Relaxed crystal structures

K2NaAlAs2 (Ibam), relaxed in HSEsol:
{"group": "Ibam", "cell": {"a": 6.707, "b": 14.807, "c": 6.42}, "sites": [["K", "8j", 0.2406, 0.1749, 0], ["Na", "4a", 0, 0, 0.25], ["Al", "4b", 0.5, 0, 0.25], ["As", "8j", 0.2007, 0.4058, 0]]}

NaAlTe2 (I4/mcm), relaxed in HSEsol:
{"group": "I4/mcm", "cell": {"a": 8.142, "c": 6.779}, "sites": [["Na", "4a", 0, 0, 0.25], ["Al", "4b", 0, 0.5, 0.25], ["Te", "8h", 0.1742, 0.6742, 0]]}

NaAlTe2 (I-42d), relaxed in HSEsol:
{"group": "I-42d", "cell": {"a": 7.091, "c": 10.502}, "sites": [["Na", "4a", 0, 0, 0], ["Al", "4b", 0, 0, 0.5], ["Te", "8d", 0.306, 0.25, 0.125]]}

NaAl4As3Te2 (Amm2), relaxed in HSEsol:
{"group": "Amm2", "cell": {"a": 4.041, "b": 4.065, "c": 31.101}, "sites": [["Na", "2b", 0.5, 0, 0.7336], ["Al", "2a", 0, 0, 0.538], ["Al", "2b", 0.5, 0, 0.1275], ["Al", "2b", 0.5, 0, 0.9486], ["Al", "2a", 0, 0, 0.3591], ["As", "2a", 0, 0, -0.0061], ["As", "2b", 0.5, 0, 0.5834], ["As", "2b", 0.5, 0, 0.4044], ["Te", "2a", 0, 0, 0.1808], ["Te", "2a", 0, 0, 0.808]]}

NaAl4As3Te2 (I-4m2), relaxed in HSEsol:
{"group": "I-4m2", "cell": {"a": 4.078, "c": 31.901}, "sites": [["Na", "2a", 0, 0, 0], ["Te", "4f", 0, 0.5, 0.07], ["Al", "4e", 0, 0, 0.62], ["As", "4f", 0, 0.5, 0.6633], ["Al", "4e", 0, 0, 0.2067], ["As", "2c", 0, 0.5, 0.25]]}

NaAl2SbTe2 (I-4m2), relaxed in HSEsol:
{"group": "I-4m2", "cell": {"a": 4.297, "c": 20.844}, "sites": [["Na", "2a", 0, 0, 0], ["Te", "4f", 0, 0.5, 0.1033], ["Al", "4e", 0, 0, 0.6764], ["Sb", "2d", 0, 0.5, 0.75]]}

NaAl3Te5 (P1), relaxed in HSEsol:
{"group": "P1", "cell": {"a": 7.754, "b": 7.291, "c": 6.282, "alpha": 64.66, "beta": 64.72, "gamma": 76.29}, "sites": [["Na", "1a", 0, 0, 0], ["Al", "1a", 0.3754, 0.2134, 0.2103], ["Al", "1a", 0.573, 0.7946, 0.8605], ["Al", "1a", 0.7766, 0.4159, 0.4107], ["Te", "1a", 0.2989, 0.8839, 0.2235], ["Te", "1a", 0.4735, 0.5186, 0.7664], ["Te", "1a", 0.6495, 0.1053, 0.4115], ["Te", "1a", 0.8836, 0.6642, 0.945], ["Te", "1a", 0.0819, 0.3557, 0.5096]]}

Na2Al3AsTe4 (P1), relaxed in HSEsol:
{"group": "P1", "cell": {"a": 8.057, "b": 7.251, "c": 6.435, "alpha": 64.2, "beta": 65.11, "gamma": 75.91}, "sites": [["Na", "1a", 0, 0, 0], ["Na", "1a", 0.221, 0.5347, 0.6479], ["Al", "1a", 0.4198, 0.1928, 0.1616], ["Al", "1a", 0.5942, 0.7465, 0.8335], ["Al", "1a", 0.776, 0.3785, 0.4329], ["Te", "1a", 0.3271, 0.8806, 0.1492], ["As", "1a", 0.5343, 0.4695, 0.7667], ["Te", "1a", 0.6603, 0.0748, 0.4054], ["Te", "1a", 0.865, 0.6564, 0.9862], ["Te", "1a", 0.1025, 0.2853, 0.4705]]}

NaCuAl2Te4 (I-42m), relaxed in HSEsol:
{"group": "I-42m", "cell": {"a": 6.058, "c": 12.966}, "sites": [["Na", "2a", 0, 0, 0], ["Cu", "2b", 0, 0, 0.5], ["Al", "4d", 0, 0.5, 0.25], ["Te", "8i", 0.2719, 0.2719, 0.1326]]}

NaCuAl2Te4 (I-4), relaxed in HSEsol:
{"group": "I-4", "cell": {"a": 6.351, "c": 11.859}, "sites": [["Na", "2a", 0, 0, 0], ["Cu", "2c", 0, 0.5, 0.25], ["Al", "2b", 0, 0, 0.5], ["Al", "2d", 0, 0.5, 0.75], ["Te", "8g", 0.2717, 0.2717, 0.1356]]}

NaLiAl2Te4 (I-4), relaxed in HSEsol:
{"group": "I-4", "cell": {"a": 6.701, "c": 11.205}, "sites": [["Na", "2a", 0, 0, 0], ["Li", "2c", 0, 0.5, 0.25], ["Al", "2b", 0, 0, 0.5], ["Al", "2d", 0, 0.5, 0.75], ["Te", "8g", 0.2887, 0.2617, 0.1323]]}

NaLiAl2Te4 (I-42m), relaxed in HSEsol:
{"group": "I-42m", "cell": {"a": 5.999, "c": 13.896}, "sites": [["Na", "2a", 0, 0, 0], ["Li", "2b", 0, 0, 0.5], ["Al", "4d", 0, 0.5, 0.25], ["Te", "8i", 0.2633, 0.2633, 0.1393]]}

NaLiAl2Te4 (I4), relaxed in HSEsol:
{"group": "I4", "cell": {"a": 8.104, "c": 6.8}, "sites": [["Na", "2a", 0, 0, 0.3], ["Li", "2a", 0, 0, 0.8334], ["Al", "4b", 0, 0.5, 0.1903], ["Te", "8c", 0.1651, 0.684, -0.0599]]}
